Relaxed structures from a DFT study of Mg on Ga's site in free-standing monolayer GaS

They can include metastable forms and reference structures, such as a clean host or a free molecule. Learned potentials proposed many of the starting structures, and made any amorphous part.

A slab (Ga127MgS128, charge -1), relaxed in r2SCAN+rVV10:
256
Lattice="28.617 0 0 -14.3085 24.783 0 0 0 21" pbc="T T F"
S 0 2.063 8.105
S 7.144 2.065 8.118
S 10.727 2.065 8.106
S 14.309 2.066 8.1
S 17.89 2.065 8.105
S 21.474 2.065 8.118
S -1.787 5.155 8.146
S 1.788 5.155 8.146
S 5.36 5.154 8.118
S 8.939 5.161 8.107
S 12.519 5.163 8.1
S 16.099 5.163 8.1
S 19.678 5.161 8.107
S 23.257 5.154 8.118
S -3.576 8.26 8.107
S 0 8.259 8.115
S 3.576 8.26 8.107
S 7.152 8.257 8.105
S 10.73 8.26 8.1
S 14.309 8.261 8.099
S 17.887 8.26 8.1
S 21.465 8.257 8.105
S -5.365 11.359 8.099
S -1.788 11.358 8.104
S 1.789 11.358 8.104
S 5.366 11.359 8.1
S 8.943 11.359 8.1
S 12.52 11.361 8.1
S 16.097 11.361 8.1
S 19.674 11.359 8.1
S -7.154 14.457 8.1
S -3.577 14.457 8.099
S 0 14.457 8.099
S 3.577 14.457 8.1
S 7.154 14.457 8.1
S 10.734 14.461 8.106
S 14.309 14.462 8.108
S 17.883 14.461 8.105
S -8.943 17.557 8.108
S -5.366 17.556 8.104
S -1.789 17.555 8.1
S 1.789 17.555 8.1
S 5.367 17.556 8.104
S 8.943 17.557 8.108
S 12.525 17.564 8.119
S 16.092 17.564 8.118
S -10.738 20.658 8.147
S -7.156 20.654 8.115
S -3.578 20.653 8.104
S 0 20.652 8.1
S 3.578 20.653 8.104
S 7.157 20.654 8.115
S 10.738 20.658 8.147
S -5.367 23.75 8.108
S 5.367 23.75 8.108
S -12.522 23.752 8.106
S -8.95 23.753 8.147
S -1.789 23.75 8.1
S 1.789 23.75 8.1
S 8.951 23.753 8.146
S 12.523 23.752 8.107
S 3.558 2.054 8.178
S 25.06 2.054 8.178
S 14.309 20.675 8.178
Ga 7.15 -0.001 9.195
Ga 14.309 -0.001 9.172
Ga 17.889 -0.002 9.177
Ga 21.467 -0.001 9.194
Ga -1.738 3.074 9.235
Ga 1.739 3.074 9.235
Ga 5.35 3.089 9.21
Ga 8.932 3.093 9.184
Ga 12.517 3.096 9.174
Ga 16.1 3.096 9.174
Ga 19.685 3.093 9.183
Ga 23.267 3.089 9.21
Ga -3.574 6.192 9.194
Ga 0 6.192 9.207
Ga 3.574 6.192 9.194
Ga 7.145 6.188 9.183
Ga 10.727 6.193 9.175
Ga 14.308 6.194 9.172
Ga 17.89 6.193 9.175
Ga 21.472 6.188 9.183
Ga -5.362 9.292 9.177
Ga -1.788 9.289 9.183
Ga 1.788 9.289 9.183
Ga 5.362 9.292 9.177
Ga 8.94 9.292 9.174
Ga 12.519 9.294 9.172
Ga 16.098 9.295 9.172
Ga 19.677 9.292 9.174
Ga -7.153 12.392 9.172
Ga -3.577 12.391 9.174
Ga 0 12.39 9.176
Ga 3.577 12.391 9.174
Ga 7.154 12.392 9.173
Ga 10.731 12.395 9.174
Ga 14.309 12.397 9.175
Ga 17.886 12.395 9.174
Ga -8.942 15.494 9.177
Ga -5.366 15.49 9.174
Ga -1.789 15.489 9.173
Ga 1.789 15.489 9.173
Ga 5.367 15.49 9.174
Ga 8.943 15.494 9.177
Ga 12.522 15.502 9.184
Ga 16.096 15.501 9.184
Ga -10.733 18.592 9.195
Ga -7.157 18.59 9.183
Ga -3.578 18.588 9.176
Ga 0 18.587 9.173
Ga 3.578 18.588 9.176
Ga 7.158 18.59 9.183
Ga 10.733 18.592 9.195
Ga 14.309 18.606 9.21
Ga -12.515 21.741 9.236
Ga -8.946 21.687 9.208
Ga -5.37 21.687 9.183
Ga -1.789 21.686 9.174
Ga 1.79 21.686 9.174
Ga 5.37 21.687 9.183
Ga 8.947 21.687 9.208
Ga 12.516 21.74 9.236
Ga -10.777 24.752 9.236
Ga -3.58 24.78 9.177
Ga 10.777 24.752 9.235
Ga 0.001 0.001 9.37
Ga 7.171 -0.002 11.628
Ga 10.737 -0.002 11.614
Ga 14.309 0 11.609
Ga 17.88 -0.002 11.614
Ga 21.447 -0.002 11.628
Ga 5.355 3.092 11.644
Ga 8.937 3.096 11.621
Ga 12.519 3.097 11.611
Ga 16.098 3.097 11.611
Ga 19.68 3.096 11.621
Ga 23.262 3.092 11.644
Ga -3.583 6.211 11.628
Ga 0 6.205 11.645
Ga 3.583 6.211 11.628
Ga 7.149 6.192 11.621
Ga 10.729 6.195 11.612
Ga 14.308 6.195 11.609
Ga 17.888 6.195 11.612
Ga 21.468 6.192 11.621
Ga -5.366 9.3 11.614
Ga -1.789 9.298 11.621
Ga 1.79 9.298 11.621
Ga 5.366 9.3 11.614
Ga 8.942 9.293 11.611
Ga 12.519 9.294 11.609
Ga 16.098 9.294 11.609
Ga 19.675 9.293 11.611
Ga -7.154 12.392 11.609
Ga -3.578 12.394 11.611
Ga 0 12.394 11.613
Ga 3.578 12.394 11.612
Ga 7.154 12.392 11.609
Ga 10.731 12.393 11.611
Ga 14.309 12.394 11.612
Ga 17.886 12.393 11.611
Ga -8.938 15.486 11.614
Ga -5.364 15.488 11.612
Ga -1.788 15.49 11.61
Ga 1.788 15.49 11.61
Ga 5.364 15.488 11.612
Ga 8.938 15.486 11.614
Ga 12.521 15.496 11.621
Ga 16.096 15.496 11.621
Ga -10.721 18.574 11.628
Ga -7.151 18.584 11.621
Ga -3.575 18.586 11.613
Ga 0 18.587 11.61
Ga 3.575 18.586 11.613
Ga 7.151 18.584 11.621
Ga 10.722 18.575 11.628
Ga 14.309 18.6 11.644
Ga -8.934 21.68 11.645
Ga -5.361 21.684 11.621
Ga -1.786 21.685 11.612
Ga 1.787 21.685 11.612
Ga 5.362 21.684 11.621
Ga 8.935 21.681 11.645
Ga -1.745 3.101 11.684
Ga 1.745 3.101 11.684
Ga -12.495 21.722 11.685
Ga 12.496 21.722 11.685
Ga -10.751 24.743 11.685
Ga 10.751 24.743 11.684
Mg 0 -0.001 12.009
S 3.578 2.066 12.715
S 7.164 2.066 12.707
S 10.736 2.065 12.687
S 14.309 2.065 12.684
S 17.881 2.065 12.687
S 21.453 2.066 12.706
S 25.039 2.066 12.715
S -1.81 5.21 12.711
S 1.81 5.21 12.711
S 5.371 5.172 12.706
S 8.947 5.166 12.691
S 12.521 5.164 12.684
S 16.096 5.164 12.684
S 19.67 5.166 12.691
S 23.246 5.172 12.706
S -3.586 8.283 12.698
S 0 8.286 12.704
S 3.586 8.283 12.698
S 7.156 8.266 12.687
S 10.733 8.262 12.684
S 14.309 8.261 12.683
S 17.884 8.262 12.684
S 21.461 8.266 12.687
S -5.368 11.366 12.687
S -1.789 11.37 12.688
S 1.79 11.37 12.689
S 5.368 11.366 12.687
S 8.943 11.359 12.684
S 12.52 11.357 12.685
S 16.097 11.357 12.684
S 19.674 11.359 12.684
S -7.149 14.451 12.687
S -3.575 14.458 12.685
S 0 14.46 12.685
S 3.575 14.458 12.685
S 7.149 14.452 12.687
S 10.729 14.453 12.687
S 14.309 14.452 12.691
S 17.889 14.453 12.687
S -8.927 17.536 12.698
S -5.357 17.548 12.689
S 5.357 17.548 12.689
S 8.928 17.536 12.698
S 12.515 17.546 12.707
S 16.102 17.546 12.707
S -1.785 17.553 12.686
S 1.786 17.553 12.686
S -10.701 20.61 12.712
S -7.133 20.64 12.704
S -3.567 20.648 12.689
S 0 20.65 12.685
S 3.567 20.648 12.689
S 7.133 20.64 12.704
S 10.702 20.61 12.712
S 14.309 20.651 12.715
S -8.891 23.746 12.712
S -5.342 23.747 12.698
S -1.781 23.749 12.687
S 1.782 23.749 12.687
S 5.342 23.747 12.698
S 8.891 23.746 12.712
S 0 2.25 12.899
S -12.359 23.658 12.901
S 12.36 23.658 12.9
